Relaxed crystal structures

LaVO4 (P21/c), relaxed in r2SCAN+U:
{"group": "P2_1/n", "cell": {"a": 7.058, "b": 7.289, "c": 6.728, "beta": 104.97}, "sites": [["La", "4e", 0.2781, 0.1562, 0.1025], ["V", "4e", 0.3011, 0.1649, 0.6149], ["O", "4e", 0.2461, 0.9983, 0.4273], ["O", "4e", 0.3861, 0.3439, 0.4977], ["O", "4e", 0.4819, 0.1056, 0.8246], ["O", "4e", 0.1183, 0.2202, 0.7275]]}

CaThV2O8 (I-4), relaxed in r2SCAN+U:
{"group": "I-4", "cell": {"a": 5.124, "c": 11.493}, "sites": [["Ca", "2b", 0, 0, 0.5], ["Th", "2d", 0, 0.5, 0.75], ["V", "2a", 0, 0, 0], ["V", "2c", 0, 0.5, 0.25], ["O", "8g", 0.2468, 0.1353, 0.0817], ["O", "8g", 0.7484, 0.3614, 0.1724]]}

Ca5Mg4V6O24 (I4122), relaxed in r2SCAN+U:
{"group": "I4_122", "cell": {"a": 12.4, "c": 12.432}, "sites": [["Ca", "4b", 0, 0, 0.5], ["Ca", "8f", 0.8811, 0.25, 0.125], ["Ca", "8f", 0.3763, 0.25, 0.125], ["Mg", "16g", -0.0005, 0.7544, 0.8757], ["V", "8c", 0, 0, 0.2505], ["V", "8f", 0.6279, 0.25, 0.125], ["V", "8f", 0.1273, 0.25, 0.125], ["O", "16g", 0.0405, 0.8023, 0.5311], ["O", "16g", 0.6542, 0.7842, 0.9271], ["O", "16g", 0.0526, 0.4058, 0.9092], ["O", "16g", 0.959, 0.7066, 0.2204], ["O", "16g", 0.3439, 0.716, 0.8241], ["O", "16g", 0.9436, 0.0972, 0.8271]]}

Sm2VO5 (Pnma), relaxed in r2SCAN+U:
{"group": "Pnma", "cell": {"a": 10.497, "b": 3.792, "c": 11.326}, "sites": [["Sm", "4c", 0.1148, 0.25, 0.224], ["Sm", "4c", 0.1391, 0.25, 0.554], ["V", "4c", 0.1731, 0.25, 0.8788], ["O", "4c", 0.4928, 0.25, 0.1053], ["O", "4c", 0.2241, 0.25, 0.0377], ["O", "4c", 0.2612, 0.25, 0.7325], ["O", "4c", 0.5152, 0.25, 0.653], ["O", "4c", 0.2701, 0.25, 0.3813]]}

Ca5Zn4V6O24 (I4122), relaxed in r2SCAN+U:
{"group": "I4_122", "cell": {"a": 12.411, "c": 12.426}, "sites": [["Ca", "4b", 0, 0, 0.5], ["Ca", "8f", 0.8808, 0.25, 0.125], ["Ca", "8f", 0.377, 0.25, 0.125], ["Zn", "16g", -0.0006, 0.7559, 0.8762], ["V", "8c", 0, 0, 0.2499], ["V", "8f", 0.6279, 0.25, 0.125], ["V", "8f", 0.1275, 0.25, 0.125], ["O", "16g", 0.0405, 0.8033, 0.5318], ["O", "16g", 0.6545, 0.7838, 0.9276], ["O", "16g", 0.0532, 0.4064, 0.9101], ["O", "16g", 0.9587, 0.7058, 0.2202], ["O", "16g", 0.3435, 0.716, 0.8232], ["O", "16g", 0.9431, 0.0971, 0.828]]}

CaThV2O8 (I-4), relaxed in r2SCAN+U:
{"group": "I-4", "cell": {"a": 11.466, "c": 11.517}, "sites": [["Th", "2b", 0, 0, 0.5], ["Ca", "8g", 0.4006, 0.8028, 0.5028], ["Ca", "2c", 0, 0.5, 0.25], ["Th", "8g", 0.1015, 0.2023, 0.754], ["V", "2a", 0, 0, 0], ["V", "8g", 0.3998, 0.8016, -0.0013], ["V", "2d", 0, 0.5, 0.75], ["V", "8g", 0.0989, 0.2015, 0.2484], ["O", "8g", 0.1259, 0.0066, 0.0815], ["O", "8g", 0.5248, 0.8046, 0.0809], ["O", "8g", 0.3324, 0.4047, 0.0797], ["O", "8g", 0.7256, 0.2035, 0.0807], ["O", "8g", 0.9234, 0.6056, 0.0808], ["O", "8g", 0.3722, 0.9966, 0.1722], ["O", "8g", 0.771, 0.793, 0.1723], ["O", "8g", 0.5694, 0.3954, 0.172], ["O", "8g", 0.969, 0.1947, 0.1724], ["O", "8g", 0.1786, 0.594, 0.1703]]}

CaHfV2O8 (I-4), relaxed in r2SCAN:
{"group": "I-4", "cell": {"a": 4.928, "c": 10.971}, "sites": [["Ca", "2b", 0, 0, 0.5], ["Hf", "2d", 0, 0.5, 0.75], ["V", "2a", 0, 0, 0], ["V", "2c", 0, 0.5, 0.25], ["O", "8g", 0.2554, 0.1385, 0.0875], ["O", "8g", 0.7387, 0.3335, 0.1765]]}

CaHfV2O8 (I-4), relaxed in r2SCAN:
{"group": "I-4", "cell": {"a": 11.042, "c": 10.968}, "sites": [["Hf", "2b", 0, 0, 0.5], ["Ca", "8g", 0.4003, 0.8001, 0.4996], ["Ca", "2c", 0, 0.5, 0.25], ["Hf", "8g", 0.1, 0.2019, 0.7489], ["V", "2a", 0, 0, 0], ["V", "8g", 0.3981, 0.797, 0.0031], ["V", "2d", 0, 0.5, 0.75], ["V", "8g", 0.0994, 0.1966, 0.2499], ["O", "8g", 0.1281, 0.0101, 0.0895], ["O", "8g", 0.5262, 0.8087, 0.0912], ["O", "8g", 0.3485, 0.4038, 0.0716], ["O", "8g", 0.7305, 0.2009, 0.0898], ["O", "8g", 0.9217, 0.6128, 0.0835], ["O", "8g", 0.3615, 0.9882, 0.1773], ["O", "8g", 0.76, 0.7816, 0.177], ["O", "8g", 0.5584, 0.3923, 0.1701], ["O", "8g", 0.9566, 0.1874, 0.1817], ["O", "8g", 0.1855, 0.5849, 0.1598]]}

CaThV2O8 (I-4), relaxed in PBEsol:
{"group": "I-4", "cell": {"a": 11.409, "c": 11.459}, "sites": [["Th", "2b", 0, 0, 0.5], ["Ca", "8g", 0.4017, 0.8027, 0.5021], ["Ca", "2c", 0, 0.5, 0.25], ["Th", "8g", 0.1025, 0.2023, 0.7539], ["V", "2a", 0, 0, 0], ["V", "8g", 0.3996, 0.8005, -0.0004], ["V", "2d", 0, 0.5, 0.75], ["V", "8g", 0.1002, 0.2005, 0.2511], ["O", "8g", 0.074, 0.8973, 0.0815], ["O", "8g", 0.474, 0.6905, 0.0805], ["O", "8g", 0.2727, 0.296, 0.0815], ["O", "8g", 0.6709, 0.0941, 0.0821], ["O", "8g", 0.8685, 0.4991, 0.0811], ["O", "8g", 0.2266, 0.7069, 0.1698], ["O", "8g", 0.624, 0.5095, 0.1706], ["O", "8g", 0.4302, 0.108, 0.1715], ["O", "8g", 0.8253, 0.9059, 0.1741], ["O", "8g", 0.0298, 0.2998, 0.1707]]}

Ca3Zn2V3O12 (I41/acd), relaxed in r2SCAN+U:
{"group": "I4_1/acd", "origin": 2, "cell": {"a": 12.374, "c": 12.567}, "sites": [["Ca", "8b", 0, 0.25, 0.125], ["Ca", "16e", 0.123, 0, 0.25], ["Zn", "16c", 0, 0, 0], ["V", "8a", 0, 0.25, 0.375], ["V", "16e", 0.3734, 0, 0.25], ["O", "32g", 0.0399, 0.0529, 0.6574], ["O", "32g", 0.657, 0.0365, 0.0548], ["O", "32g", 0.0532, 0.6534, 0.0309]]}

CaThV2O8 (I-4m2), relaxed in r2SCAN+U:
{"group": "I-4m2", "cell": {"a": 7.28, "c": 6.428}, "sites": [["Ca", "2a", 0, 0, 0], ["Th", "2c", 0, 0.5, 0.25], ["V", "2b", 0, 0, 0.5], ["V", "2d", 0, 0.5, 0.75], ["O", "8i", 0.1834, 0, 0.6658], ["O", "8i", 0.3216, 0, 0.0766]]}

CaThV2O8 (C2/c), relaxed in r2SCAN+U:
{"group": "C2/c", "cell": {"a": 12.875, "b": 14.565, "c": 9.701, "beta": 131.36}, "sites": [["Ca", "8f", 0.1864, 0.1264, 0.4977], ["Th", "8f", 0.1901, 0.3775, 0.0052], ["V", "8f", 0.0615, 0.1247, 0.0021], ["V", "8f", 0.0643, 0.3739, 0.4993], ["O", "8f", 0.0657, 0.3737, 0.6817], ["O", "8f", 0.0733, 0.1233, 0.183], ["O", "8f", 0.1117, 0.3741, 0.1763], ["O", "8f", 0.1137, 0.1243, 0.6836], ["O", "8f", 0.1424, 0.2836, 0.4986], ["O", "8f", 0.1451, 0.467, 0.4965], ["O", "8f", 0.15, 0.0368, 0.0029], ["O", "8f", 0.1509, 0.2158, 0.0015]]}
